Relaxed structures: In0.125Ga0.875As0.1875Sb0.8125/Al0.875Ga0.125Sb on GaSb(001)

Each layer is strained to the substrate's lattice, and an alloy is one quasirandom cell.

A superlattice of the two layers (Al21As5Ga23In4Sb43), relaxed in r2SCAN:
96
Lattice="8.6394 0 0 0 8.6394 0 0 0 36.7637" pbc="T T T"
In 8.622 0.01 0.674
Ga 8.624 4.295 0.696
Ga 4.356 0.018 0.795
Ga 4.348 4.301 0.792
Sb 2.124 4.238 2.232
Sb 2.209 0.092 2.306
Sb 6.53 4.322 2.321
Sb 6.454 8.634 2.4
Ga 2.061 2.183 3.881
Ga 6.58 2.177 3.886
In 2.078 6.467 3.893
Ga 6.565 6.461 3.91
As 0 2.165 5.315
Sb 4.319 2.176 5.312
Sb 4.405 6.474 5.441
As 8.55 6.482 5.392
Ga 8.619 0.016 6.709
Ga 8.62 4.311 6.704
Ga 4.331 0.052 6.881
Ga 4.33 4.277 6.874
Sb 2.113 0.023 8.317
Sb 6.523 0.037 8.342
Sb 2.126 4.308 8.291
Sb 6.509 4.293 8.316
Ga 2.162 6.47 9.804
Ga 6.478 6.469 9.806
Ga 2.068 2.184 9.876
Ga 6.576 2.183 9.884
Sb 4.336 2.159 11.349
As 8.632 2.25 11.256
Sb 0.001 6.396 11.29
Sb 4.321 6.481 11.374
In 8.624 0.112 12.778
Ga 8.628 4.205 12.761
Ga 4.344 0.019 12.919
Ga 4.34 4.299 12.908
Sb 2.107 4.212 14.329
Sb 2.2 0.105 14.43
Sb 6.541 4.295 14.403
Sb 6.452 0.011 14.507
Ga 2.074 2.188 16.013
Ga 6.561 2.183 16.007
In 2.043 6.45 15.976
Ga 6.579 6.447 15.974
As 8.632 2.163 17.426
Sb 4.319 2.195 17.459
Sb 4.402 6.444 17.487
As 8.532 6.472 17.506
Al 8.61 0.014 18.787
Al 8.611 4.302 18.794
Al 4.333 0.007 18.96
Ga 4.333 4.312 19.013
Sb 6.52 0.018 20.445
Sb 2.105 4.321 20.416
Sb 2.107 8.635 20.4
Sb 6.525 4.3 20.46
Al 2.129 2.155 21.964
Al 6.501 2.155 22.013
Al 2.128 6.481 21.965
Al 6.505 6.481 21.976
Sb 4.306 2.157 23.513
Sb 4.314 6.479 23.495
Sb 0.007 2.157 23.565
Sb 0 6.48 23.553
Al 0 4.323 25.1
Al 4.317 4.324 25.066
Al 0.001 8.633 25.102
Al 4.317 8.632 25.066
Sb 2.166 4.318 26.634
Sb 6.472 4.324 26.637
Sb 2.167 8.638 26.633
Sb 6.472 8.632 26.636
Al 2.16 2.157 28.185
Al 6.48 2.157 28.187
Al 2.158 6.479 28.177
Ga 6.478 6.479 28.182
Sb 0.002 2.155 29.745
Sb 4.32 2.152 29.73
Sb 4.323 6.484 29.713
Sb 8.635 6.48 29.73
Ga 4.321 4.325 31.229
Al 0.003 4.323 31.29
Al 0.004 8.631 31.3
Al 4.322 8.631 31.285
Sb 2.206 4.322 32.804
Sb 6.44 4.329 32.791
Sb 6.472 8.624 32.844
Sb 2.174 8.632 32.856
Al 6.442 2.179 34.341
Al 2.209 2.178 34.382
Al 2.208 6.455 34.393
Al 6.441 6.454 34.388
Sb 8.625 2.252 35.815
Sb 0.002 6.376 35.853
Sb 4.351 2.159 35.983
Sb 4.328 6.478 36.024
